Relaxed structures from a DFT study of the reaction SiH2* → SiH* + H* (decomposition of an adsorbed fragment; the group's H moves to a surface Si atom that is two bonds from its site) bridging the two atoms of one dimer (Si and Si) on otherwise clean Si(001)-2×1, with one P atom just under the site

They can include metastable forms and reference structures, such as a clean host or a free molecule. Learned potentials proposed many of the starting structures, and made any amorphous part.

A slab (H34PSi112, net moment 1 μB), relaxed in r2SCAN+rVV10 with the first 64 atoms held:
147
Lattice="15.3748 0 0 0 15.3748 0 0 0 25" pbc="T T F"
H 1.922 0.789 6
H 5.766 0.789 6
H 9.609 0.789 6
H 13.453 0.789 6
H 1.922 3.055 6
H 5.766 3.055 6
H 9.609 3.055 6
H 13.453 3.055 6
H 1.922 4.633 6
H 5.766 4.633 6
H 9.609 4.633 6
H 13.453 4.633 6
H 1.922 6.899 6
H 5.766 6.899 6
H 9.609 6.899 6
H 13.453 6.899 6
H 1.922 8.476 6
H 5.766 8.476 6
H 9.609 8.476 6
H 13.453 8.476 6
H 1.922 10.742 6
H 5.766 10.742 6
H 9.609 10.742 6
H 13.453 10.742 6
H 1.922 12.32 6
H 5.766 12.32 6
H 9.609 12.32 6
H 13.453 12.32 6
H 1.922 14.586 6
H 5.766 14.586 6
H 9.609 14.586 6
H 13.453 14.586 6
Si 1.922 1.922 6.968
Si 5.766 1.922 6.968
Si 9.609 1.922 6.968
Si 13.453 1.922 6.968
Si 1.922 5.766 6.968
Si 5.766 5.766 6.968
Si 9.609 5.766 6.968
Si 13.453 5.766 6.968
Si 1.922 9.609 6.968
Si 5.766 9.609 6.968
Si 9.609 9.609 6.968
Si 13.453 9.609 6.968
Si 1.922 13.453 6.968
Si 5.766 13.453 6.968
Si 9.609 13.453 6.968
Si 13.453 13.453 6.968
Si 0 1.922 8.327
Si 3.844 1.922 8.327
Si 7.687 1.922 8.327
Si 11.531 1.922 8.327
Si 0 5.766 8.327
Si 3.844 5.766 8.327
Si 7.687 5.766 8.327
Si 11.531 5.766 8.327
Si 0 9.609 8.327
Si 3.844 9.609 8.327
Si 7.687 9.609 8.327
Si 11.531 9.609 8.327
Si 0 13.453 8.327
Si 3.844 13.453 8.327
Si 7.687 13.453 8.327
Si 11.531 13.453 8.327
Si 3.862 0 9.689
Si 7.634 0.001 9.689
Si 11.544 -0.001 9.691
Si 15.307 0 9.684
Si 3.901 3.845 9.677
Si 7.67 3.839 9.671
Si 11.59 3.846 9.687
Si 15.354 3.844 9.686
Si 3.863 7.684 9.687
Si 7.645 7.689 9.68
Si 11.557 7.686 9.686
Si 15.312 7.687 9.686
Si 3.899 11.534 9.676
Si 7.669 11.533 9.678
Si 11.59 11.532 9.684
Si 15.35 11.531 9.686
Si 1.888 -0.001 10.941
Si 1.952 3.84 10.94
Si 9.621 3.821 10.937
Si 1.895 7.683 10.945
Si 1.947 11.532 10.937
Si 9.63 11.538 10.938
Si 9.582 0.007 10.963
Si 9.593 7.694 10.953
Si 5.743 0.002 11.145
Si 13.422 0.004 11.147
Si 5.796 3.818 11.122
Si 13.479 3.84 11.144
Si 5.759 7.699 11.131
Si 5.787 11.548 11.123
Si 13.475 11.532 11.148
Si 13.429 7.686 11.151
Si 9.665 5.75 12.232
Si 1.919 1.92 12.27
Si 9.593 1.924 12.293
Si 1.95 5.758 12.272
Si 1.919 9.61 12.264
Si 9.639 9.624 12.258
Si 9.613 13.45 12.274
Si 1.923 13.451 12.268
Si 5.781 5.752 12.504
Si 5.738 9.631 12.522
Si 5.77 1.921 12.559
Si 13.435 1.923 12.561
Si 13.443 5.757 12.552
Si 13.44 9.613 12.563
Si 5.769 13.454 12.553
Si 13.446 13.456 12.555
P 7.853 5.703 13.649
Si 7.776 9.59 13.732
Si 0.099 1.817 13.804
Si 7.798 1.886 13.799
Si 3.738 2.033 13.8
Si 11.407 2.067 13.819
Si 11.401 5.637 13.803
Si 3.775 5.651 13.825
Si 0.115 5.864 13.798
Si 0.105 9.503 13.801
Si 3.731 9.729 13.799
Si 11.398 9.706 13.806
Si 3.739 13.347 13.802
Si 11.419 13.366 13.812
Si 0.105 13.56 13.803
Si 7.796 13.573 13.812
Si 2.859 0.003 14.536
Si 10.534 0.031 14.521
Si 0.998 3.84 14.541
Si 2.874 7.688 14.529
Si 0.994 11.533 14.536
Si 8.722 11.565 14.568
Si 8.427 7.609 14.799
Si 10.842 7.669 14.847
Si 8.538 3.855 14.884
Si 8.317 0.039 15.219
Si 0.65 7.682 15.248
Si 0.635 0.001 15.256
Si 3.227 3.835 15.276
Si 10.911 3.871 15.318
Si 3.219 11.537 15.269
Si 10.936 11.536 15.258
Si 9.59 7.49 16.807
H 9.603 6.183 17.507
H 9.428 8.642 17.726

A slab (H34PSi112, net moment 1 μB), relaxed in r2SCAN+rVV10 with the first 64 atoms held:
147
Lattice="15.3748 0 0 0 15.3748 0 0 0 25" pbc="T T F"
H 1.922 0.789 6
H 5.766 0.789 6
H 9.609 0.789 6
H 13.453 0.789 6
H 1.922 3.055 6
H 5.766 3.055 6
H 9.609 3.055 6
H 13.453 3.055 6
H 1.922 4.633 6
H 5.766 4.633 6
H 9.609 4.633 6
H 13.453 4.633 6
H 1.922 6.899 6
H 5.766 6.899 6
H 9.609 6.899 6
H 13.453 6.899 6
H 1.922 8.476 6
H 5.766 8.476 6
H 9.609 8.476 6
H 13.453 8.476 6
H 1.922 10.742 6
H 5.766 10.742 6
H 9.609 10.742 6
H 13.453 10.742 6
H 1.922 12.32 6
H 5.766 12.32 6
H 9.609 12.32 6
H 13.453 12.32 6
H 1.922 14.586 6
H 5.766 14.586 6
H 9.609 14.586 6
H 13.453 14.586 6
Si 1.922 1.922 6.968
Si 5.766 1.922 6.968
Si 9.609 1.922 6.968
Si 13.453 1.922 6.968
Si 1.922 5.766 6.968
Si 5.766 5.766 6.968
Si 9.609 5.766 6.968
Si 13.453 5.766 6.968
Si 1.922 9.609 6.968
Si 5.766 9.609 6.968
Si 9.609 9.609 6.968
Si 13.453 9.609 6.968
Si 1.922 13.453 6.968
Si 5.766 13.453 6.968
Si 9.609 13.453 6.968
Si 13.453 13.453 6.968
Si 0 1.922 8.327
Si 3.844 1.922 8.327
Si 7.687 1.922 8.327
Si 11.531 1.922 8.327
Si 0 5.766 8.327
Si 3.844 5.766 8.327
Si 7.687 5.766 8.327
Si 11.531 5.766 8.327
Si 0 9.609 8.327
Si 3.844 9.609 8.327
Si 7.687 9.609 8.327
Si 11.531 9.609 8.327
Si 0 13.453 8.327
Si 3.844 13.453 8.327
Si 7.687 13.453 8.327
Si 11.531 13.453 8.327
Si 3.906 -0.001 9.681
Si 11.586 0 9.691
Si 15.35 0.001 9.691
Si 3.863 3.846 9.686
Si 7.637 3.842 9.677
Si 11.553 3.844 9.685
Si 15.317 3.843 9.681
Si 3.902 7.686 9.679
Si 7.667 7.69 9.674
Si 11.579 7.683 9.691
Si 15.353 7.686 9.689
Si 3.861 11.533 9.684
Si 7.63 11.532 9.682
Si 11.552 11.533 9.68
Si 15.314 11.533 9.678
Si 7.676 15.373 9.688
Si 1.95 0.003 10.939
Si 1.897 3.846 10.944
Si 9.585 3.815 10.944
Si 1.952 7.689 10.942
Si 1.891 11.535 10.939
Si 9.588 11.534 10.938
Si 9.635 0 10.962
Si 9.614 7.687 10.952
Si 5.754 3.825 11.132
Si 13.434 3.831 11.137
Si 5.796 7.707 11.129
Si 13.47 7.681 11.145
Si 5.74 11.54 11.136
Si 13.429 11.541 11.133
Si 5.794 15.371 11.134
Si 13.472 0.009 11.155
Si 9.619 5.745 12.24
Si 1.925 1.923 12.27
Si 9.622 1.912 12.294
Si 1.956 5.769 12.272
Si 1.922 9.613 12.265
Si 9.579 9.617 12.253
Si 9.602 13.444 12.278
Si 1.92 13.456 12.267
Si 5.774 1.908 12.546
Si 13.463 5.75 12.542
Si 5.792 5.767 12.51
Si 5.76 9.625 12.544
Si 13.467 9.618 12.534
Si 13.435 1.929 12.575
Si 5.769 13.457 12.553
Si 13.446 13.453 12.556
P 7.836 5.682 13.678
Si 3.747 1.81 13.796
Si 11.398 1.879 13.822
Si 0.107 2.034 13.803
Si 7.79 2.059 13.8
Si 0.125 5.651 13.803
Si 11.409 5.711 13.768
Si 3.781 5.875 13.822
Si 3.737 9.507 13.798
Si 11.42 9.614 13.75
Si 0.111 9.718 13.805
Si 7.797 9.699 13.769
Si 0.104 13.348 13.803
Si 7.793 13.363 13.814
Si 3.738 13.564 13.8
Si 11.419 13.579 13.817
Si 0.993 0.003 14.533
Si 8.68 0.036 14.54
Si 2.884 3.841 14.54
Si 0.999 7.685 14.533
Si 2.854 11.536 14.536
Si 10.484 11.587 14.552
Si 8.341 7.634 14.776
Si 10.621 3.825 14.884
Si 10.757 7.671 14.878
Si 10.897 0.029 15.231
Si 8.221 3.934 15.246
Si 3.217 0.001 15.261
Si 0.66 3.842 15.262
Si 3.226 7.697 15.265
Si 0.63 11.534 15.262
Si 8.27 11.515 15.256
Si 9.467 7.506 16.809
H 9.545 6.212 17.528
H 9.344 8.673 17.715

A slab (H34PSi112, net moment 1 μB), relaxed in r2SCAN+rVV10 with the first 64 atoms held:
147
Lattice="15.3748 0 0 0 15.3748 0 0 0 25" pbc="T T F"
H 1.922 0.789 6
H 5.766 0.789 6
H 9.609 0.789 6
H 13.453 0.789 6
H 1.922 3.055 6
H 5.766 3.055 6
H 9.609 3.055 6
H 13.453 3.055 6
H 1.922 4.633 6
H 5.766 4.633 6
H 9.609 4.633 6
H 13.453 4.633 6
H 1.922 6.899 6
H 5.766 6.899 6
H 9.609 6.899 6
H 13.453 6.899 6
H 1.922 8.476 6
H 5.766 8.476 6
H 9.609 8.476 6
H 13.453 8.476 6
H 1.922 10.742 6
H 5.766 10.742 6
H 9.609 10.742 6
H 13.453 10.742 6
H 1.922 12.32 6
H 5.766 12.32 6
H 9.609 12.32 6
H 13.453 12.32 6
H 1.922 14.586 6
H 5.766 14.586 6
H 9.609 14.586 6
H 13.453 14.586 6
Si 1.922 1.922 6.968
Si 5.766 1.922 6.968
Si 9.609 1.922 6.968
Si 13.453 1.922 6.968
Si 1.922 5.766 6.968
Si 5.766 5.766 6.968
Si 9.609 5.766 6.968
Si 13.453 5.766 6.968
Si 1.922 9.609 6.968
Si 5.766 9.609 6.968
Si 9.609 9.609 6.968
Si 13.453 9.609 6.968
Si 1.922 13.453 6.968
Si 5.766 13.453 6.968
Si 9.609 13.453 6.968
Si 13.453 13.453 6.968
Si 0 1.922 8.327
Si 3.844 1.922 8.327
Si 7.687 1.922 8.327
Si 11.531 1.922 8.327
Si 0 5.766 8.327
Si 3.844 5.766 8.327
Si 7.687 5.766 8.327
Si 11.531 5.766 8.327
Si 0 9.609 8.327
Si 3.844 9.609 8.327
Si 7.687 9.609 8.327
Si 11.531 9.609 8.327
Si 0 13.453 8.327
Si 3.844 13.453 8.327
Si 7.687 13.453 8.327
Si 11.531 13.453 8.327
Si 7.673 0.007 9.694
Si 11.568 0.003 9.706
Si 15.332 0.004 9.701
Si 3.866 3.843 9.684
Si 7.637 3.831 9.668
Si 11.574 3.841 9.667
Si 15.334 3.837 9.668
Si 3.887 7.69 9.672
Si 7.647 7.698 9.662
Si 11.57 7.69 9.691
Si 15.343 7.691 9.689
Si 3.883 11.529 9.699
Si 7.656 11.529 9.702
Si 11.557 11.526 9.69
Si 15.326 11.533 9.676
Si 3.891 15.372 9.673
Si 1.94 0 10.938
Si 1.902 3.844 10.944
Si 9.602 3.789 10.901
Si 1.942 7.692 10.941
Si 9.587 7.73 10.931
Si 1.903 11.535 10.94
Si 9.62 0.027 10.999
Si 9.611 11.517 10.985
Si 5.756 3.815 11.127
Si 13.458 3.815 11.108
Si 5.775 7.718 11.111
Si 13.462 7.7 11.148
Si 13.447 11.54 11.129
Si 5.773 15.361 11.117
Si 13.446 0.016 11.181
Si 5.773 11.524 11.169
Si 9.607 5.745 12.11
Si 1.919 1.921 12.268
Si 9.63 1.955 12.349
Si 1.945 5.77 12.267
Si 1.927 9.613 12.267
Si 9.627 9.598 12.345
Si 1.923 13.456 12.269
Si 9.617 13.455 12.294
Si 5.758 1.891 12.531
Si 13.48 5.73 12.48
Si 5.755 5.779 12.469
Si 13.421 1.952 12.598
Si 5.78 9.592 12.583
Si 13.455 9.635 12.555
Si 13.445 13.448 12.56
Si 5.777 13.46 12.559
P 7.824 5.743 13.55
Si 11.39 5.756 13.587
Si 3.74 1.799 13.793
Si 7.778 1.858 13.773
Si 0.105 2.038 13.802
Si 0.11 5.654 13.792
Si 3.768 5.876 13.817
Si 3.737 9.494 13.807
Si 0.11 9.728 13.799
Si 11.443 9.746 13.839
Si 0.105 13.344 13.802
Si 11.424 13.382 13.826
Si 7.802 13.547 13.82
Si 3.742 13.565 13.8
Si 7.8 9.475 13.889
Si 11.418 2.106 13.951
Si 0.981 0.002 14.534
Si 10.545 0.046 14.548
Si 2.878 3.836 14.525
Si 0.979 7.689 14.524
Si 2.866 11.533 14.536
Si 8.699 11.515 14.588
Si 8.276 3.898 14.834
Si 10.916 7.67 14.799
Si 8.542 7.428 14.981
Si 8.319 0.033 15.226
Si 10.606 4.204 15.185
Si 0.656 3.849 15.255
Si 3.203 7.687 15.269
Si 0.644 11.534 15.26
Si 10.919 11.561 15.274
Si 3.206 15.373 15.262
H 7.538 4.173 16.103
Si 10.08 6.288 16.469
H 9.956 6.475 17.948

A slab (H34PSi112, net moment 1 μB), relaxed in r2SCAN+rVV10 with the first 64 atoms held:
147
Lattice="15.3748 0 0 0 15.3748 0 0 0 25" pbc="T T F"
H 1.922 0.789 6
H 5.766 0.789 6
H 9.609 0.789 6
H 13.453 0.789 6
H 1.922 3.055 6
H 5.766 3.055 6
H 9.609 3.055 6
H 13.453 3.055 6
H 1.922 4.633 6
H 5.766 4.633 6
H 9.609 4.633 6
H 13.453 4.633 6
H 1.922 6.899 6
H 5.766 6.899 6
H 9.609 6.899 6
H 13.453 6.899 6
H 1.922 8.476 6
H 5.766 8.476 6
H 9.609 8.476 6
H 13.453 8.476 6
H 1.922 10.742 6
H 5.766 10.742 6
H 9.609 10.742 6
H 13.453 10.742 6
H 1.922 12.32 6
H 5.766 12.32 6
H 9.609 12.32 6
H 13.453 12.32 6
H 1.922 14.586 6
H 5.766 14.586 6
H 9.609 14.586 6
H 13.453 14.586 6
Si 1.922 1.922 6.968
Si 5.766 1.922 6.968
Si 9.609 1.922 6.968
Si 13.453 1.922 6.968
Si 1.922 5.766 6.968
Si 5.766 5.766 6.968
Si 9.609 5.766 6.968
Si 13.453 5.766 6.968
Si 1.922 9.609 6.968
Si 5.766 9.609 6.968
Si 9.609 9.609 6.968
Si 13.453 9.609 6.968
Si 1.922 13.453 6.968
Si 5.766 13.453 6.968
Si 9.609 13.453 6.968
Si 13.453 13.453 6.968
Si 0 1.922 8.327
Si 3.844 1.922 8.327
Si 7.687 1.922 8.327
Si 11.531 1.922 8.327
Si 0 5.766 8.327
Si 3.844 5.766 8.327
Si 7.687 5.766 8.327
Si 11.531 5.766 8.327
Si 0 9.609 8.327
Si 3.844 9.609 8.327
Si 7.687 9.609 8.327
Si 11.531 9.609 8.327
Si 0 13.453 8.327
Si 3.844 13.453 8.327
Si 7.687 13.453 8.327
Si 11.531 13.453 8.327
Si 3.9 0.001 9.678
Si 7.67 0 9.688
Si 15.347 0 9.689
Si 3.868 3.848 9.686
Si 7.634 3.843 9.673
Si 11.556 3.847 9.676
Si 15.326 3.845 9.676
Si 3.902 7.683 9.678
Si 7.673 7.686 9.681
Si 11.574 7.684 9.696
Si 15.354 7.686 9.689
Si 3.864 11.532 9.685
Si 7.642 11.533 9.687
Si 11.556 11.532 9.679
Si 15.315 11.531 9.679
Si 11.571 15.372 9.696
Si 1.946 0.001 10.937
Si 1.902 3.848 10.943
Si 9.588 3.839 10.927
Si 1.954 7.69 10.942
Si 1.893 11.532 10.939
Si 9.602 11.531 10.944
Si 9.616 7.701 10.975
Si 9.62 15.36 10.978
Si 5.784 0.002 11.13
Si 5.757 3.833 11.137
Si 13.439 3.845 11.121
Si 5.793 7.7 11.126
Si 13.471 7.693 11.143
Si 5.745 11.535 11.133
Si 13.433 11.525 11.133
Si 13.464 15.37 11.149
Si 1.922 1.923 12.264
Si 9.573 1.931 12.265
Si 9.601 5.749 12.269
Si 1.956 5.77 12.272
Si 1.918 9.612 12.27
Si 9.603 9.629 12.28
Si 9.599 13.432 12.298
Si 1.917 13.455 12.265
Si 5.763 1.918 12.546
Si 13.47 1.936 12.537
Si 5.797 5.769 12.529
Si 13.468 5.757 12.531
Si 5.757 9.614 12.533
Si 5.753 13.459 12.539
Si 13.44 9.611 12.554
Si 13.454 13.44 12.552
P 7.831 5.732 13.721
Si 3.737 1.811 13.795
Si 11.431 1.904 13.766
Si 0.114 2.033 13.803
Si 7.785 2.059 13.784
Si 0.125 5.659 13.799
Si 11.438 5.815 13.803
Si 3.778 5.875 13.829
Si 3.74 9.501 13.796
Si 7.785 9.578 13.758
Si 11.401 9.575 13.791
Si 0.099 9.715 13.801
Si 0.105 13.338 13.803
Si 7.773 13.428 13.787
Si 11.426 13.407 13.801
Si 3.732 13.563 13.796
Si 2.87 3.843 14.536
Si 0.997 7.691 14.536
Si 2.857 11.53 14.532
Si 0.987 15.37 14.533
Si 10.473 3.867 14.553
Si 8.424 0.051 14.835
Si 10.731 15.362 14.883
Si 8.322 7.636 14.957
Si 10.785 7.691 15.036
Si 8.374 11.493 15.018
Si 10.768 11.492 14.975
Si 8.2 3.947 15.219
Si 3.211 0 15.258
Si 0.644 3.847 15.262
Si 3.224 7.697 15.27
Si 0.634 11.526 15.26
H 7.831 11.502 16.404
Si 9.464 7.796 16.999
H 9.524 6.299 17.247

A slab (H34PSi112, net moment 1 μB), relaxed in r2SCAN+rVV10 with the first 64 atoms held:
147
Lattice="15.3748 0 0 0 15.3748 0 0 0 25" pbc="T T F"
H 1.922 0.789 6
H 5.766 0.789 6
H 9.609 0.789 6
H 13.453 0.789 6
H 1.922 3.055 6
H 5.766 3.055 6
H 9.609 3.055 6
H 13.453 3.055 6
H 1.922 4.633 6
H 5.766 4.633 6
H 9.609 4.633 6
H 13.453 4.633 6
H 1.922 6.899 6
H 5.766 6.899 6
H 9.609 6.899 6
H 13.453 6.899 6
H 1.922 8.476 6
H 5.766 8.476 6
H 9.609 8.476 6
H 13.453 8.476 6
H 1.922 10.742 6
H 5.766 10.742 6
H 9.609 10.742 6
H 13.453 10.742 6
H 1.922 12.32 6
H 5.766 12.32 6
H 9.609 12.32 6
H 13.453 12.32 6
H 1.922 14.586 6
H 5.766 14.586 6
H 9.609 14.586 6
H 13.453 14.586 6
Si 1.922 1.922 6.968
Si 5.766 1.922 6.968
Si 9.609 1.922 6.968
Si 13.453 1.922 6.968
Si 1.922 5.766 6.968
Si 5.766 5.766 6.968
Si 9.609 5.766 6.968
Si 13.453 5.766 6.968
Si 1.922 9.609 6.968
Si 5.766 9.609 6.968
Si 9.609 9.609 6.968
Si 13.453 9.609 6.968
Si 1.922 13.453 6.968
Si 5.766 13.453 6.968
Si 9.609 13.453 6.968
Si 13.453 13.453 6.968
Si 0 1.922 8.327
Si 3.844 1.922 8.327
Si 7.687 1.922 8.327
Si 11.531 1.922 8.327
Si 0 5.766 8.327
Si 3.844 5.766 8.327
Si 7.687 5.766 8.327
Si 11.531 5.766 8.327
Si 0 9.609 8.327
Si 3.844 9.609 8.327
Si 7.687 9.609 8.327
Si 11.531 9.609 8.327
Si 0 13.453 8.327
Si 3.844 13.453 8.327
Si 7.687 13.453 8.327
Si 11.531 13.453 8.327
Si 3.91 0.003 9.686
Si 7.672 0.002 9.696
Si 11.567 0.008 9.704
Si 3.857 3.84 9.679
Si 7.628 3.836 9.666
Si 11.56 3.837 9.676
Si 15.322 3.841 9.675
Si 3.904 7.688 9.675
Si 7.673 7.695 9.672
Si 11.598 7.692 9.679
Si 15.363 7.693 9.682
Si 3.855 11.534 9.684
Si 7.64 11.527 9.695
Si 11.544 11.529 9.694
Si 15.3 11.528 9.689
Si 15.349 15.373 9.687
Si 1.95 -0.001 10.935
Si 1.897 3.843 10.943
Si 9.582 3.793 10.912
Si 1.957 7.691 10.939
Si 9.634 7.723 10.928
Si 1.884 11.534 10.94
Si 9.612 0.028 10.997
Si 9.593 11.519 10.98
Si 5.745 3.8 11.116
Si 13.443 3.829 11.125
Si 5.797 7.71 11.121
Si 13.486 7.705 11.134
Si 5.735 11.546 11.132
Si 13.47 15.37 11.146
Si 5.798 0.008 11.153
Si 13.412 11.52 11.164
Si 9.668 5.749 12.128
Si 1.923 1.919 12.266
Si 1.963 5.769 12.265
Si 1.912 9.612 12.267
Si 9.596 9.596 12.332
Si 1.916 13.456 12.268
Si 9.593 13.455 12.291
Si 9.59 1.951 12.352
Si 13.445 1.917 12.549
Si 5.774 5.741 12.46
Si 13.495 5.77 12.494
Si 5.744 9.629 12.536
Si 5.786 1.923 12.584
Si 13.424 9.596 12.593
Si 13.435 13.448 12.564
Si 5.765 13.461 12.557
P 7.862 5.775 13.513
Si 11.438 5.745 13.658
Si 3.739 1.805 13.798
Si 11.421 1.856 13.808
Si 0.105 2.029 13.794
Si 0.132 5.661 13.789
Si 3.788 5.868 13.816
Si 3.729 9.505 13.797
Si 0.102 9.713 13.812
Si 7.758 9.732 13.79
Si 0.099 13.347 13.804
Si 7.786 13.389 13.822
Si 11.406 13.547 13.824
Si 3.732 13.563 13.802
Si 7.774 2.117 13.929
Si 11.394 9.504 13.91
Si 0.987 0 14.536
Si 2.872 3.838 14.529
Si 1.009 7.688 14.535
Si 2.85 11.535 14.537
Si 8.67 0.063 14.559
Si 10.49 11.538 14.578
Si 8.272 7.643 14.747
Si 10.898 3.856 14.905
Si 10.647 7.474 15.025
Si 8.549 4.236 15.149
Si 10.894 0.021 15.229
Si 0.648 3.846 15.248
Si 3.212 -0.001 15.266
Si 3.24 7.69 15.265
Si 0.628 11.533 15.262
Si 8.267 11.541 15.262
H 11.44 3.99 16.294
Si 9.064 6.338 16.467
H 8.946 6.512 17.945

A slab (H34PSi112, net moment 1 μB), relaxed in r2SCAN+rVV10 with the first 64 atoms held:
147
Lattice="15.3748 0 0 0 15.3748 0 0 0 25" pbc="T T F"
H 1.922 0.789 6
H 5.766 0.789 6
H 9.609 0.789 6
H 13.453 0.789 6
H 1.922 3.055 6
H 5.766 3.055 6
H 9.609 3.055 6
H 13.453 3.055 6
H 1.922 4.633 6
H 5.766 4.633 6
H 9.609 4.633 6
H 13.453 4.633 6
H 1.922 6.899 6
H 5.766 6.899 6
H 9.609 6.899 6
H 13.453 6.899 6
H 1.922 8.476 6
H 5.766 8.476 6
H 9.609 8.476 6
H 13.453 8.476 6
H 1.922 10.742 6
H 5.766 10.742 6
H 9.609 10.742 6
H 13.453 10.742 6
H 1.922 12.32 6
H 5.766 12.32 6
H 9.609 12.32 6
H 13.453 12.32 6
H 1.922 14.586 6
H 5.766 14.586 6
H 9.609 14.586 6
H 13.453 14.586 6
Si 1.922 1.922 6.968
Si 5.766 1.922 6.968
Si 9.609 1.922 6.968
Si 13.453 1.922 6.968
Si 1.922 5.766 6.968
Si 5.766 5.766 6.968
Si 9.609 5.766 6.968
Si 13.453 5.766 6.968
Si 1.922 9.609 6.968
Si 5.766 9.609 6.968
Si 9.609 9.609 6.968
Si 13.453 9.609 6.968
Si 1.922 13.453 6.968
Si 5.766 13.453 6.968
Si 9.609 13.453 6.968
Si 13.453 13.453 6.968
Si 0 1.922 8.327
Si 3.844 1.922 8.327
Si 7.687 1.922 8.327
Si 11.531 1.922 8.327
Si 0 5.766 8.327
Si 3.844 5.766 8.327
Si 7.687 5.766 8.327
Si 11.531 5.766 8.327
Si 0 9.609 8.327
Si 3.844 9.609 8.327
Si 7.687 9.609 8.327
Si 11.531 9.609 8.327
Si 0 13.453 8.327
Si 3.844 13.453 8.327
Si 7.687 13.453 8.327
Si 11.531 13.453 8.327
Si 7.683 0.006 9.705
Si 11.586 0.005 9.703
Si 15.339 0.008 9.704
Si 3.846 3.844 9.676
Si 7.615 3.831 9.655
Si 11.577 3.837 9.667
Si 15.342 3.834 9.674
Si 3.879 7.693 9.678
Si 7.64 7.701 9.659
Si 11.59 7.689 9.676
Si 15.367 7.691 9.678
Si 3.876 11.526 9.7
Si 7.641 11.527 9.704
Si 11.546 11.528 9.702
Si 15.337 11.537 9.683
Si 3.878 15.368 9.679
Si 9.583 3.782 10.869
Si 9.602 7.737 10.892
Si 1.932 -0.001 10.961
Si 9.649 0.019 11.003
Si 1.904 3.842 10.967
Si 1.942 7.692 10.964
Si 1.911 11.536 10.963
Si 9.586 11.516 10.998
Si 5.734 3.818 11.107
Si 13.459 3.808 11.113
Si 5.773 7.729 11.117
Si 13.487 7.699 11.119
Si 13.443 11.559 11.13
Si 5.774 15.341 11.116
Si 13.455 0.031 11.189
Si 5.763 11.511 11.175
Si 9.6 5.749 12.047
Si 1.905 1.919 12.283
Si 9.645 1.969 12.332
Si 1.948 5.769 12.28
Si 1.944 9.614 12.281
Si 9.603 9.571 12.337
Si 1.919 13.455 12.285
Si 9.613 13.454 12.322
Si 5.716 5.777 12.447
Si 5.689 1.888 12.492
Si 13.528 5.739 12.454
Si 13.525 9.632 12.513
Si 13.42 1.964 12.636
Si 5.791 9.589 12.618
Si 5.753 13.443 12.567
Si 13.465 13.468 12.571
P 7.812 5.753 13.477
Si 11.41 5.756 13.484
Si 7.712 1.925 13.697
Si 3.712 1.801 13.804
Si 0.11 2.033 13.824
Si 0.127 5.658 13.803
Si 3.76 5.874 13.827
Si 3.74 9.506 13.822
Si 0.139 9.726 13.807
Si 11.51 9.656 13.76
Si 7.777 13.329 13.84
Si 0.115 13.355 13.817
Si 3.725 13.557 13.811
Si 11.443 13.602 13.844
Si 7.845 9.564 13.909
Si 11.37 1.994 13.97
Si 0.979 0.004 14.545
Si 2.879 3.84 14.518
Si 0.987 7.688 14.517
Si 2.863 11.533 14.54
Si 10.545 11.597 14.604
Si 8.669 15.359 14.592
Si 10.902 7.625 14.742
Si 8.276 3.929 14.761
Si 8.545 7.41 14.919
Si 10.615 4.169 15.026
Si 8.328 11.479 15.247
Si 10.881 0.06 15.253
Si 0.663 3.851 15.267
Si 3.205 7.691 15.272
Si 0.641 11.537 15.271
Si 3.204 15.37 15.273
H 7.559 4.191 16.044
Si 10.121 6.195 16.405
H 9.99 6.296 17.891
